Relaxed structures: P42/mnm MoO2(101) on P63mc MoN(11-20)

2 cells of MoO2(101) on 1 of MoN(11-20), with [10-1] along [0001]; the film is strained by +1.1% and +0.5% in the plane and −0.5% along its normal. The learned potential PET-MAD placed the film on the substrate, for up to three pairs of terminations. DFT then relaxed up to 6 Å on each side of the interface, with the rest of the substrate held and the rest of the film rigid, and the same atoms of each slab alone.

The interface (60 Mo, 40 N and 40 O atoms), relaxed in r2SCAN+rVV10:
140
Lattice="5.6371 0 0 0 9.9304 0 0 0 38.4" pbc="T T F"
N 4.188 1.51 6.792
N 1.422 3.438 6.788
N 4.241 6.485 6.789
N 1.374 8.415 6.79
Mo 2.816 0.001 7.015
Mo 2.813 4.908 6.997
Mo 5.632 5.018 6.997
Mo 5.632 9.921 7.015
Mo 0.012 2.472 7.884
Mo 2.829 7.449 7.885
N 1.403 0.863 8.221
N 4.281 4.103 8.207
N 1.462 5.819 8.209
N 4.22 9.058 8.221
Mo 2.821 2.507 8.255
Mo 0.002 7.42 8.255
N 4.295 1.666 9.606
N 1.28 3.292 9.603
N 4.1 6.632 9.604
N 1.475 8.258 9.604
Mo 2.832 0.026 9.668
Mo 2.81 4.859 9.659
Mo 5.629 5.065 9.655
Mo 0.014 9.899 9.664
Mo 2.818 2.522 10.918
Mo 5.636 7.405 10.917
N 1.448 0.816 11.075
N 4.256 4.137 11.062
N 1.436 5.791 11.061
N 4.27 9.112 11.076
Mo 5.636 2.422 11.162
Mo 2.818 7.509 11.162
Mo 0.01 0.134 12.502
N 4.097 1.655 12.502
N 1.456 3.312 12.502
Mo 2.793 4.965 12.502
Mo 5.612 4.965 12.502
N 4.275 6.619 12.502
N 1.278 8.275 12.502
Mo 2.828 9.797 12.502
Mo 0.01 2.416 13.82
Mo 2.828 7.515 13.82
N 1.456 0.827 13.937
N 4.275 4.138 13.934
N 1.456 5.792 13.934
N 4.275 9.104 13.937
Mo 2.828 2.549 14.051
Mo 0.01 7.381 14.051
N 4.247 1.647 15.341
N 1.428 8.284 15.342
Mo 5.612 0.034 15.364
N 1.285 3.312 15.357
Mo 2.831 4.84 15.394
Mo 0.012 5.091 15.393
N 4.104 6.618 15.357
Mo 2.794 9.896 15.365
Mo 2.834 2.554 16.676
Mo 0.016 7.376 16.676
N 1.48 0.82 16.8
Mo 0.019 2.342 16.822
N 4.298 4.101 16.801
N 1.48 5.829 16.8
Mo 2.838 7.589 16.822
N 4.3 9.111 16.8
Mo 0.022 0.145 18.236
N 4.124 1.629 18.197
N 1.362 3.341 18.171
Mo 2.821 4.838 18.219
Mo 0.002 5.093 18.218
N 4.18 6.589 18.171
N 1.306 8.302 18.197
Mo 2.841 9.786 18.234
Mo 5.631 2.462 19.49
Mo 2.812 7.468 19.49
N 1.45 0.836 19.628
Mo 2.813 2.573 19.552
N 4.248 4.139 19.634
N 1.429 5.793 19.634
Mo 5.631 7.359 19.552
N 4.269 9.096 19.628
O 4.366 2.023 21.032
O 1.438 3.004 21.014
O 4.257 6.928 21.014
O 1.546 7.91 21.031
Mo 0.568 1.132 21.524
Mo 3.362 3.846 21.539
Mo 0.543 6.085 21.539
Mo 3.386 8.8 21.524
O 2.336 0.349 22.172
O 5.146 4.608 22.197
O 2.327 5.323 22.197
O 5.154 9.582 22.172
O 0.584 2.124 23.289
O 3.391 2.838 23.284
O 0.573 7.094 23.284
O 3.403 7.808 23.289
Mo 2.326 1.265 24.051
Mo 5.148 3.694 24.052
Mo 2.329 6.238 24.052
Mo 5.144 8.666 24.051
O 3.941 0.198 24.562
O 1.117 4.773 24.564
O 3.936 5.159 24.564
O 1.122 9.734 24.561
O 1.89 2.307 25.665
O 4.71 2.656 25.668
O 1.891 7.275 25.668
O 4.709 7.625 25.665
Mo 3.491 1.243 26.217
Mo 0.673 3.725 26.217
Mo 3.491 6.208 26.217
Mo 0.673 8.69 26.217
O 5.168 0.253 26.948
O 2.349 4.71 26.942
O 5.168 5.218 26.948
O 2.349 9.675 26.942
O 3.511 2.237 27.993
O 0.692 2.727 27.991
O 3.511 7.203 27.993
O 0.692 7.692 27.991
Mo 5.193 1.304 28.731
Mo 2.374 3.657 28.73
Mo 5.193 6.269 28.731
Mo 2.374 8.622 28.73
O 1.138 0.158 29.271
O 3.957 4.804 29.277
O 1.138 5.123 29.271
O 3.957 9.769 29.277
O 4.828 2.339 30.445
O 2.008 2.622 30.438
O 4.828 7.305 30.445
O 2.008 7.587 30.438
Mo 0.73 1.075 30.884
Mo 3.55 3.882 30.886
Mo 0.73 6.04 30.884
Mo 3.55 8.847 30.886
O 2.313 0.111 31.602
O 5.131 4.851 31.603
O 2.313 5.076 31.602
O 5.131 9.816 31.603

The strained slab of P42/mnm MoO2(101) alone (20 Mo and 40 O atoms), relaxed in r2SCAN+rVV10:
60
Lattice="5.6371 0 0 0 9.9304 0 0 0 24" pbc="T T F"
O 4.79 2.432 6.751
O 1.971 2.543 6.75
O 4.79 7.397 6.751
O 1.971 7.508 6.75
Mo 0.559 1.357 7.287
Mo 3.378 3.617 7.288
Mo 0.559 6.322 7.288
Mo 3.378 8.582 7.288
O 2.425 0.195 7.88
O 5.244 4.779 7.878
O 2.425 5.16 7.88
O 5.244 9.744 7.879
O 0.69 2.257 8.996
O 3.508 2.717 8.997
O 0.69 7.223 8.996
O 3.508 7.682 8.997
Mo 2.36 1.238 9.739
Mo 5.178 3.736 9.74
Mo 2.36 6.203 9.739
Mo 5.178 8.701 9.74
O 3.956 0.174 10.278
O 1.138 4.8 10.277
O 3.956 5.139 10.278
O 1.138 9.766 10.277
O 1.933 2.319 11.351
O 4.751 2.655 11.351
O 1.933 7.284 11.351
O 4.751 7.62 11.351
Mo 3.52 1.246 11.914
Mo 0.702 3.728 11.914
Mo 3.52 6.211 11.914
Mo 0.702 8.694 11.914
O 5.197 0.257 12.645
O 2.378 4.714 12.639
O 5.197 5.222 12.645
O 2.378 9.679 12.639
O 3.54 2.241 13.69
O 0.721 2.73 13.688
O 3.54 7.206 13.69
O 0.721 7.695 13.688
Mo 5.222 1.307 14.428
Mo 2.403 3.66 14.427
Mo 5.222 6.272 14.428
Mo 2.403 8.625 14.427
O 1.166 0.161 14.969
O 3.986 4.808 14.974
O 1.166 5.127 14.969
O 3.986 9.773 14.974
O 4.856 2.343 16.142
O 2.036 2.625 16.135
O 4.856 7.308 16.142
O 2.036 7.59 16.135
Mo 0.759 1.078 16.581
Mo 3.579 3.886 16.583
Mo 0.759 6.044 16.581
Mo 3.579 8.851 16.583
O 2.341 0.114 17.299
O 5.16 4.854 17.3
O 2.341 5.08 17.299
O 5.16 9.819 17.3

The interface (60 Mo, 40 N and 40 O atoms), relaxed in r2SCAN+rVV10:
140
Lattice="5.6371 0 0 0 9.9304 0 0 0 38.4" pbc="T T F"
N 1.451 0.957 6.721
N 4.27 3.988 6.733
N 1.453 5.939 6.73
N 4.266 8.97 6.725
Mo 0.028 2.392 6.921
Mo 2.852 2.537 6.948
Mo 0.032 7.383 6.948
Mo 2.85 7.53 6.922
Mo 5.631 0.042 8.019
Mo 2.825 4.908 8.028
Mo 0.007 5.015 8.038
Mo 2.812 9.88 8.018
N 1.34 3.333 8.143
N 4.16 6.589 8.144
N 4.185 1.625 8.162
N 1.365 8.297 8.162
N 1.481 0.824 9.541
N 4.279 4.144 9.524
N 1.462 5.778 9.522
N 4.299 9.098 9.542
Mo 5.635 2.415 9.638
Mo 2.813 2.588 9.56
Mo 5.631 7.337 9.558
Mo 2.814 7.512 9.641
Mo 2.827 4.908 10.934
Mo 0.008 5.019 10.929
Mo 0.005 0.136 10.967
N 4.102 1.655 10.993
N 1.415 3.314 10.996
N 4.237 6.616 10.998
N 1.282 8.272 10.992
Mo 2.825 9.794 10.969
Mo 0.01 2.416 12.302
Mo 2.828 7.515 12.302
N 1.456 0.827 12.419
N 4.275 4.138 12.417
N 1.456 5.792 12.417
N 4.275 9.104 12.419
Mo 2.828 2.549 12.534
Mo 0.01 7.381 12.534
Mo 2.793 0 13.851
Mo 5.612 0 13.851
N 4.275 1.654 13.851
N 1.278 3.31 13.851
Mo 2.828 4.832 13.851
Mo 0.01 5.099 13.851
N 4.097 6.62 13.851
N 1.456 8.277 13.851
Mo 2.833 2.546 15.223
Mo 0.015 7.384 15.224
N 1.461 0.836 15.26
N 4.295 4.123 15.255
N 1.477 5.807 15.255
N 4.28 9.095 15.26
Mo 0.014 2.406 15.385
Mo 2.833 7.524 15.384
Mo 5.631 0.093 16.649
Mo 2.815 4.92 16.637
Mo 5.633 5.01 16.636
Mo 2.812 9.838 16.65
N 4.142 1.635 16.711
N 1.401 3.33 16.702
N 4.22 6.6 16.702
N 1.324 8.296 16.711
N 1.482 0.827 18.148
Mo 5.634 2.443 18.076
N 4.3 4.151 18.131
N 1.481 5.779 18.131
Mo 2.816 7.487 18.075
N 4.3 9.104 18.147
Mo 2.832 2.554 18.156
Mo 0.013 7.377 18.157
Mo 5.606 0.087 19.425
Mo 2.785 4.847 19.425
Mo 5.604 5.084 19.425
Mo 2.787 9.844 19.425
N 4.188 1.746 19.539
N 1.351 3.233 19.526
N 4.169 6.698 19.526
N 1.37 8.186 19.539
O 2.703 0.404 21.343
O 5.51 4.569 21.338
O 2.693 5.363 21.338
O 5.519 9.527 21.343
Mo 4.465 1.26 21.502
Mo 1.632 3.699 21.505
Mo 4.45 6.235 21.505
Mo 1.646 8.674 21.502
O 0.478 2.097 22.196
O 3.289 2.872 22.189
O 0.47 7.061 22.189
O 3.297 7.836 22.195
O 4.395 0.351 23.466
O 1.57 4.612 23.462
O 4.389 5.32 23.462
O 1.576 9.581 23.467
Mo 0.516 1.182 24.114
Mo 3.333 3.783 24.111
Mo 0.514 6.149 24.111
Mo 3.334 8.75 24.113
O 2.125 2.269 24.627
O 4.945 2.701 24.624
O 2.126 7.232 24.624
O 4.945 7.665 24.627
O 0.069 0.192 25.761
O 2.886 4.773 25.758
O 0.068 5.159 25.758
O 2.887 9.739 25.761
Mo 1.68 1.242 26.287
Mo 4.498 3.725 26.287
Mo 1.68 6.208 26.287
Mo 4.498 8.691 26.287
O 3.356 2.228 27.012
O 0.538 2.736 27.017
O 3.356 7.193 27.012
O 0.538 7.701 27.017
O 1.7 0.244 28.061
O 4.519 4.72 28.062
O 1.7 5.209 28.061
O 4.519 9.685 28.062
Mo 3.381 1.174 28.799
Mo 0.563 3.787 28.8
Mo 3.381 6.139 28.799
Mo 0.563 8.752 28.8
O 4.964 2.322 29.346
O 2.145 2.641 29.341
O 4.964 7.287 29.346
O 2.145 7.606 29.341
O 3.015 0.139 30.507
O 0.198 4.822 30.515
O 3.015 5.104 30.507
O 0.198 9.787 30.515
Mo 4.557 1.4 30.956
Mo 1.737 3.558 30.953
Mo 4.557 6.365 30.956
Mo 1.737 8.523 30.953
O 0.501 2.368 31.672
O 3.32 2.594 31.672
O 0.501 7.333 31.672
O 3.32 7.559 31.672
